Relaxed point defects in Ti3N2B2 (R-3m)

Each is one defect in a periodic cell, named by the atoms that it adds and removes. Nearby atoms may have rearranged, and its site needn't be the most stable one. Unless it was free, the lattice is the bulk crystal's, which may come from another functional.

One B vacancy (B23N24Ti36), relaxed in r2SCAN:
83
Lattice="-2.9944 3.4577 8.1795 5.9888 -1.7288 8.1795 0 10.373 0" pbc="T T T"
Ti 0.002 10.371 0.031
N 0 3.448 1.2
N 0.002 8.641 1.196
Ti -0.001 1.711 2.48
Ti 1.498 4.316 2.465
Ti 0.001 6.914 2.471
Ti 1.48 9.516 2.477
B 1.491 7.783 4.05
B 1.517 0.875 4.127
B 1.497 2.585 4.051
B 0 3.455 4.127
B 2.998 3.462 4.125
B 0 5.185 4.052
B -1.5 6.045 4.125
B 1.499 6.045 4.124
B -0.001 8.622 4.126
B 2.993 8.645 4.125
Ti 0.002 1.73 5.704
Ti 2.996 1.729 5.708
Ti -1.501 4.318 5.716
Ti 1.499 4.318 5.712
Ti 0 6.914 5.706
Ti 2.988 6.914 5.713
Ti -1.499 9.508 5.702
Ti 1.5 9.508 5.701
N -0.002 10.374 6.929
N 2.991 0.003 6.984
N -1.501 2.592 6.989
N 1.497 2.591 6.986
N 4.492 2.591 6.99
N 0.002 5.187 6.989
N 2.995 5.189 6.993
N -1.497 7.778 6.986
N 1.497 7.779 6.986
N 4.492 7.78 6.993
Ti 4.491 0.857 8.195
Ti -0.007 3.457 8.182
Ti 2.993 3.455 8.18
Ti -1.498 6.045 8.196
Ti 1.495 6.052 8.181
Ti 4.5 6.058 8.196
Ti 3 8.648 8.182
Ti -0.001 8.651 8.154
Ti -1.497 11.238 8.169
Ti 1.49 11.232 8.155
N 2.99 1.73 9.369
N -1.494 4.322 9.376
N 1.5 4.323 9.37
N 4.492 4.319 9.37
N 0.003 6.92 9.369
N 3.002 6.922 9.38
N -1.495 9.507 9.364
N 1.492 9.512 9.365
N 4.488 9.51 9.376
N -0.009 12.104 9.374
Ti 1.491 2.595 10.645
Ti 4.494 2.589 10.649
Ti 3 5.189 10.647
Ti 1.501 7.783 10.644
Ti -0.005 10.378 10.648
Ti 0.002 5.185 10.652
Ti 4.504 7.79 10.66
Ti 2.99 10.376 10.651
B 4.492 0.857 12.233
B -0.007 3.46 12.23
B 2.995 3.457 12.235
B 1.498 6.052 12.231
B 4.498 6.055 12.23
B -0.001 8.644 12.231
B 3 8.648 12.23
B 1.495 11.238 12.234
B 2.991 1.734 12.306
B 1.504 4.323 12.304
B 2.996 6.917 12.307
B 1.49 9.51 12.303
B 4.471 9.52 12.306
Ti 1.495 2.598 13.895
Ti 2.999 5.187 13.894
Ti 1.499 7.785 13.892
Ti 2.993 10.373 13.89
N 2.994 3.455 15.176
N 2.995 8.643 15.164
Ti 2.995 6.917 16.348
